Relaxed structures: F-43m CdS(110) on P21 Te2O5(001)

4 cells of CdS(110) on 4 of Te2O5(001), with [1-1-2] along [1-10]; the film is strained by +4.7% and −1.2% in the plane and −1.9% along its normal. The learned potential PET-MAD placed the film on the substrate, for up to three pairs of terminations. DFT then relaxed up to 6 Å on each side of the interface, with the rest of the substrate held and the rest of the film rigid, and the same atoms of each slab alone.

The interface (44 Cd, 120 O, 44 S and 48 Te atoms), relaxed in r2SCAN+rVV10:
256
Lattice="4.6808 5.3706 0 -9.3615 10.7413 0 0 0 60.48" pbc="T T F"
O -2.918 6.211 7.838
O 1.762 6.211 7.838
O -7.599 11.581 7.838
O -2.918 11.581 7.838
Te 0.272 1.297 8.723
Te -4.409 6.667 8.723
Te 0.272 6.667 8.723
Te -4.409 12.038 8.723
O 0.951 2.681 9.951
O -3.73 8.052 9.951
O 0.951 8.052 9.951
O -3.73 13.423 9.951
O -4.258 5.297 10.105
O 0.422 5.297 10.105
O -8.939 10.668 10.105
O -4.258 10.668 10.105
O -1.682 6.608 10.922
O 2.999 6.608 10.922
O -6.363 11.978 10.922
O -1.682 11.978 10.922
O -1.611 3.908 10.959
O 3.069 3.908 10.959
O -6.292 9.278 10.959
O -1.611 9.278 10.959
Te 1.829 2.623 11.635
Te -2.852 7.994 11.635
Te 1.829 7.994 11.635
Te -2.852 13.364 11.635
Te -0.529 5.284 11.783
Te 4.152 5.284 11.783
Te -5.209 10.654 11.783
Te -0.529 10.654 11.783
O 0.676 1.296 12.479
O 0.733 3.983 12.454
O -4.005 6.667 12.479
O 0.676 6.667 12.479
O -3.947 9.354 12.454
O 0.733 9.354 12.454
O -4.005 12.037 12.479
O -3.947 14.724 12.454
O -1.886 2.541 13.295
O -6.567 7.911 13.295
O -1.886 7.911 13.295
O -6.567 13.282 13.295
O -1.356 5.239 13.476
O 3.325 5.24 13.476
O -6.036 10.61 13.476
O -1.356 10.61 13.476
Te -2.331 6.621 14.656
Te 2.349 6.621 14.656
Te -7.012 11.991 14.656
Te -2.331 11.991 14.656
O -0.688 1.565 15.492
O -5.369 6.936 15.492
O -0.688 6.936 15.492
O -5.369 12.306 15.492
O 1.652 2.971 15.589
O -3.029 8.341 15.589
O 1.652 8.341 15.589
O -3.029 13.712 15.589
Te 0.009 3.286 16.425
Te -4.672 8.656 16.425
Te 0.009 8.656 16.425
Te -4.672 14.027 16.425
O -3.696 4.667 17.605
O 0.985 4.667 17.605
O -8.377 10.037 17.605
O -3.696 10.037 17.605
O 0.438 2.013 17.788
O -4.242 7.383 17.788
O 0.438 7.383 17.788
O -4.242 12.754 17.788
O -1.616 3.296 18.589
O -1.63 5.987 18.627
O 3.051 5.987 18.627
O -6.297 8.667 18.589
O -1.616 8.667 18.589
O -6.311 11.358 18.627
O -1.63 11.358 18.627
O -6.297 14.037 18.589
Te -2.845 4.66 19.258
Te 1.836 4.66 19.258
Te -7.526 10.031 19.258
Te -2.845 10.031 19.258
Te -0.505 1.944 19.451
Te -5.186 7.315 19.451
Te -0.505 7.315 19.451
Te -5.186 12.685 19.451
O 0.724 3.308 20.119
O -3.97 5.987 20.081
O 0.71 5.988 20.081
O -3.957 8.679 20.119
O 0.724 8.679 20.119
O -8.651 11.358 20.081
O -3.971 11.358 20.081
O -3.957 14.049 20.119
O -1.902 4.592 20.92
O 2.779 4.592 20.92
O -6.583 9.962 20.92
O -1.902 9.962 20.92
O -1.356 1.937 21.103
O -6.036 7.308 21.103
O -1.356 7.308 21.103
O -6.036 12.679 21.103
Te -2.331 3.318 22.283
Te 2.349 3.318 22.283
Te -7.012 8.689 22.283
Te -2.331 8.689 22.283
O -0.688 3.634 23.119
O -5.369 9.004 23.119
O -0.688 9.004 23.119
O -5.369 14.375 23.119
O -3.029 5.039 23.216
O 1.652 5.039 23.216
O -7.709 10.41 23.216
O -3.029 10.41 23.216
Te 0.009 5.354 24.053
Te -4.672 10.725 24.053
Te 0.009 10.725 24.053
Te -4.672 16.096 24.053
O 0.981 6.745 25.21
O 0.954 1.312 25.305
O -3.705 6.718 25.273
O -3.714 12.064 25.3
O 0.462 4.062 25.391
O -4.321 9.433 25.437
O 0.434 9.441 25.406
O -4.285 14.747 25.374
O 2.959 5.233 26.144
O -1.606 2.657 26.187
O -1.636 5.318 26.223
O -6.294 7.931 26.344
O -1.593 7.997 26.259
O -6.436 10.609 26.328
O -1.682 10.658 26.303
O -6.303 13.239 26.323
Te -2.837 6.693 26.935
Te 1.836 6.701 26.868
Te -0.488 3.986 27.048
Te -7.601 12.004 26.993
Te -2.887 12.027 26.982
Te -5.272 14.663 26.999
Te -5.223 9.315 27.137
Te -0.479 9.344 27.083
O 0.738 2.695 27.733
O 0.709 5.369 27.733
O -3.908 8.072 27.746
O 0.769 8.056 27.712
O -8.859 10.703 27.672
O -3.99 13.446 27.72
O -3.989 5.37 27.78
O -4.096 10.747 27.789
O 2.924 6.715 28.403
O -1.846 6.684 28.585
O -1.353 3.967 28.729
O -2.095 11.956 28.749
O 3.28 3.949 28.756
O -5.988 9.261 28.838
O -1.314 9.269 28.752
O -6.941 11.771 28.802
Te -7.665 10.158 29.723
Te 2.971 5.505 29.942
Te -2.407 10.412 29.925
Te -1.887 5.363 30.003
O 0.048 0.663 30.276
O -0.251 5.749 30.695
O -1.025 10.845 30.997
O -6.828 10.504 31.322
S -2.526 3.026 32.086
S -3.328 7.306 32.065
S -4.115 11.441 32.126
S 3.071 4.253 32.332
Cd -5.136 9.114 32.365
Cd -6.433 12.461 32.367
Cd -4.229 4.93 32.532
Cd 1.061 6.154 32.482
Cd -0.935 3.199 34.062
Cd -4.388 15.361 34.051
S 1.11 1.644 34.169
Cd -2.077 7.466 34.237
S -6.873 8.626 34.176
Cd -2.911 11.564 34.317
S -1.099 9.801 34.419
S -0.265 5.648 34.472
S -2.309 2.97 36.242
S 3.542 4.361 36.207
S -4.63 11.21 36.207
Cd -6.731 12.721 36.214
Cd 1.542 5.938 36.278
S -3.549 7.122 36.291
Cd -5.48 8.811 36.301
Cd 0.48 10.03 36.38
S 1.169 1.717 38.286
Cd -0.829 3.337 38.287
S -0.002 5.745 38.286
Cd -1.999 7.365 38.287
S -7.023 8.431 38.286
S -1.172 9.773 38.286
Cd -3.169 11.393 38.287
Cd -4.339 15.421 38.287
S -2.342 3.06 40.319
S 3.509 4.403 40.319
Cd 1.512 6.022 40.32
S -3.512 7.088 40.319
Cd -5.509 8.708 40.32
Cd 0.342 10.05 40.32
S -4.682 11.116 40.319
Cd -6.679 12.736 40.32
S 1.169 1.717 42.352
Cd -0.829 3.337 42.353
S -0.002 5.745 42.352
Cd -1.999 7.365 42.353
S -7.023 8.431 42.352
S -1.172 9.773 42.352
Cd -3.169 11.393 42.353
Cd -4.339 15.421 42.353
S -2.342 3.06 44.385
S 3.509 4.403 44.385
Cd 1.512 6.022 44.386
S -3.512 7.088 44.385
Cd -5.509 8.708 44.386
Cd 0.342 10.05 44.386
S -4.682 11.116 44.385
Cd -6.679 12.736 44.386
S 1.169 1.717 46.418
Cd -0.829 3.337 46.419
S -0.002 5.745 46.418
Cd -1.999 7.365 46.419
S -7.023 8.431 46.418
S -1.172 9.773 46.418
Cd -3.169 11.393 46.419
Cd -4.339 15.421 46.419
Cd 1.556 6.02 48.391
Cd -5.465 8.705 48.391
Cd 0.386 10.048 48.391
Cd -6.636 12.733 48.391
S -2.304 3.064 48.476
S 3.547 4.406 48.476
S -3.474 7.092 48.476
S -4.644 11.12 48.476
S 1.198 1.722 50.433
S 0.028 5.75 50.433
S -6.993 8.435 50.433
S -1.142 9.778 50.433
Cd -0.79 3.349 50.578
Cd -1.96 7.377 50.578
Cd -3.13 11.405 50.578
Cd -4.3 15.433 50.578
Cd -3.888 4.726 51.987
Cd 1.963 6.068 51.987
Cd -5.058 8.754 51.987
Cd -6.229 12.782 51.987
S -2.214 3.037 52.617
S 3.637 4.38 52.617
S -3.385 7.065 52.617
S -4.555 11.093 52.617

The strained slab of F-43m CdS(110) alone (44 Cd and 44 S atoms), relaxed in r2SCAN+rVV10:
88
Lattice="4.6808 5.3706 0 -9.3615 10.7413 0 0 0 33.6" pbc="T T F"
S -2.238 3.002 6.537
S 3.613 4.345 6.537
S -3.408 7.03 6.537
S -4.579 11.058 6.537
Cd -3.909 4.692 7.166
Cd 1.942 6.035 7.166
Cd -5.079 8.72 7.166
Cd -6.25 12.748 7.166
Cd -0.808 3.319 8.575
Cd -1.978 7.347 8.575
Cd -3.149 11.375 8.575
Cd -4.319 15.403 8.575
S 1.179 1.691 8.721
S 0.009 5.719 8.721
S -7.012 8.405 8.721
S -1.161 9.747 8.721
S -2.322 3.035 10.677
S 3.529 4.378 10.677
S -3.492 7.063 10.677
S -4.662 11.091 10.677
Cd 1.539 5.991 10.76
Cd -5.482 8.676 10.76
Cd 0.369 10.019 10.76
Cd -6.652 12.704 10.76
S 1.151 1.689 12.732
Cd -0.846 3.308 12.733
S -0.019 5.716 12.732
Cd -2.017 7.336 12.733
S -7.04 8.402 12.732
S -1.189 9.744 12.732
Cd -3.187 11.364 12.733
Cd -4.357 15.392 12.733
S -2.36 3.031 14.765
S 3.491 4.374 14.765
Cd 1.494 5.994 14.766
S -3.53 7.059 14.765
Cd -5.527 8.679 14.766
Cd 0.324 10.022 14.766
S -4.7 11.087 14.765
Cd -6.697 12.707 14.766
S 1.151 1.689 16.798
Cd -0.846 3.308 16.799
S -0.019 5.716 16.798
Cd -2.017 7.336 16.799
S -7.04 8.402 16.798
S -1.189 9.744 16.798
Cd -3.187 11.364 16.799
Cd -4.357 15.392 16.799
S -2.36 3.031 18.831
S 3.491 4.374 18.831
Cd 1.494 5.994 18.832
S -3.53 7.059 18.831
Cd -5.527 8.679 18.832
Cd 0.324 10.022 18.832
S -4.7 11.087 18.831
Cd -6.697 12.707 18.832
S 1.151 1.689 20.864
Cd -0.846 3.308 20.865
S -0.019 5.716 20.864
Cd -2.017 7.336 20.865
S -7.04 8.402 20.864
S -1.189 9.744 20.864
Cd -3.187 11.364 20.865
Cd -4.357 15.392 20.865
Cd 1.538 5.991 22.837
Cd -5.483 8.676 22.837
Cd 0.368 10.019 22.837
Cd -6.653 12.704 22.837
S -2.322 3.035 22.922
S 3.529 4.378 22.922
S -3.492 7.063 22.922
S -4.662 11.091 22.922
S 1.18 1.693 24.879
S 0.01 5.721 24.879
S -7.011 8.406 24.879
S -1.16 9.749 24.879
Cd -0.807 3.32 25.025
Cd -1.978 7.348 25.025
Cd -3.148 11.376 25.025
Cd -4.318 15.404 25.025
Cd -3.906 4.697 26.433
Cd 1.945 6.04 26.433
Cd -5.076 8.725 26.433
Cd -6.246 12.753 26.433
S -2.232 3.008 27.063
S 3.619 4.351 27.063
S -3.402 7.036 27.063
S -4.573 11.064 27.063
